Relaxed point defects in Ba2NbNiO6 (R-3m)

Each is one defect in a periodic cell, named by the atoms that it adds and removes. Nearby atoms may have rearranged, and its site needn't be the most stable one. Unless it was free, the lattice is the bulk crystal's, which may come from another functional.

One O vacancy (Ba24Nb12Ni12O71, net moment 14 μB), relaxed in r2SCAN+U:
119
Lattice="2.8599 -1.6512 -18.6704 11.4396 3.3023 -18.6704 2.8599 -11.5581 -18.6704" pbc="T T T"
O 14.299 -9.988 -49.018
O 15.684 -7.431 -48.902
Ni 14.299 -8.395 -47.932
O 12.944 -8.972 -46.687
O 15.654 -8.972 -46.688
Ba 14.3 -8.259 -44.373
Ba 11.428 -9.881 -42.085
O 12.841 -7.372 -42.09
Ba 14.3 -4.924 -42.07
Ni 14.299 -8.232 -40.874
Ba 8.579 -11.547 -39.751
Ba 11.44 -6.593 -39.753
O 10.039 -9.094 -39.655
O 14.299 -6.571 -39.654
Ba 14.3 -1.638 -39.738
O 12.838 -9.087 -39.648
O 12.903 -4.143 -39.649
Nb 11.437 -9.904 -38.611
Nb 14.3 -4.949 -38.605
O 7.149 -10.739 -37.341
O 10.01 -10.73 -37.341
O 11.437 -8.249 -37.34
O 12.87 -5.779 -37.341
Nb 11.439 -6.609 -36.077
O 8.576 -9.947 -35.035
O 10.042 -7.414 -35.033
O 12.836 -7.415 -35.032
O 11.44 -4.987 -35.027
O 12.901 -2.471 -35.034
Ni 8.585 -8.275 -33.796
Ni 11.44 -3.326 -33.808
O 5.696 -11.552 -32.563
O 10.045 -9.159 -32.614
O 7.101 -9.139 -32.584
O 8.603 -6.599 -32.563
Ba 11.439 -6.634 -32.611
O 9.981 -4.186 -32.591
O 12.898 -4.186 -32.591
O 11.44 -1.676 -32.608
O 12.834 0.748 -32.614
Nb 5.723 -9.924 -31.475
Nb 8.576 -4.97 -31.476
Nb 11.439 -0.048 -31.503
O 7.145 -10.763 -30.29
O 5.71 -8.296 -30.294
O 7.154 -5.81 -30.289
O 8.589 -3.343 -30.294
Ba 11.439 -3.299 -30.309
O 10.015 -0.871 -30.302
O 12.864 -0.871 -30.302
Ba 8.58 -8.283 -30.241
O 10.054 -5.78 -30.231
Ni 5.706 -6.625 -29.158
Ni 8.593 -1.672 -29.158
Ba 5.821 -9.907 -28.006
O 7.15 -7.43 -28.006
Ba 8.479 -4.954 -28.006
O 10.085 -2.586 -27.994
O 12.795 -2.586 -27.995
O 8.616 0.001 -28.005
Ba 11.44 0 -28.006
Ni 8.593 -8.235 -26.854
Ni 11.44 -3.163 -26.75
O 4.245 -9.08 -25.78
Ba 5.719 -6.578 -25.77
O 10.055 -4.128 -25.78
Ba 8.581 -1.624 -25.771
O 7.145 -9.051 -25.722
O 8.589 -6.565 -25.718
O 7.155 -4.098 -25.722
O 11.44 -1.57 -25.663
O 10.015 0.871 -25.709
Nb 5.723 -9.89 -24.535
Nb 8.577 -4.937 -24.536
Nb 11.44 0.048 -24.508
O 4.319 -10.674 -23.42
O 5.697 -8.262 -23.448
O 4.254 -5.701 -23.397
O 7.198 -5.721 -23.427
Ba 5.732 -3.276 -23.414
O 8.603 -3.309 -23.449
O 7.101 -0.768 -23.427
O 10.045 -0.748 -23.398
O 11.44 1.676 -23.404
Ni 5.714 -6.585 -22.215
Ni 8.586 -1.632 -22.217
O 4.258 -7.447 -20.979
O 5.724 -4.913 -20.976
O 4.32 -2.483 -20.978
O 7.12 -2.488 -20.986
O 8.576 0.041 -20.977
Nb 5.723 -3.297 -19.939
O 2.863 -6.611 -18.671
Ba 5.72 -6.605 -18.67
O 4.29 -4.131 -18.67
O 7.15 -4.121 -18.67
Ba 2.86 -1.653 -18.668
O 5.72 -1.651 -18.67
Ba 8.58 -1.65 -18.673
O 10.01 0.826 -18.67
Nb 2.863 -4.957 -17.401
Nb 5.717 -0.006 -17.401
O 4.26 -5.767 -16.356
O 2.863 -3.344 -16.364
O 4.32 -0.814 -16.355
O 7.119 -0.82 -16.362
Ba 2.86 -8.268 -16.259
Ba 5.721 -3.314 -16.26
Ba 8.579 1.638 -16.273
Ni 2.854 -1.671 -15.124
Ba 2.872 -4.98 -13.926
O 4.338 -2.535 -13.914
Ba 5.707 -0.026 -13.926
Ba 2.859 -1.678 -11.57
O 2.824 -3.303 -9.336
O 4.29 -0.826 -9.335
Ni 2.847 -1.63 -8.183
O 1.425 -2.432 -7.039
O 2.85 0.041 -7.047
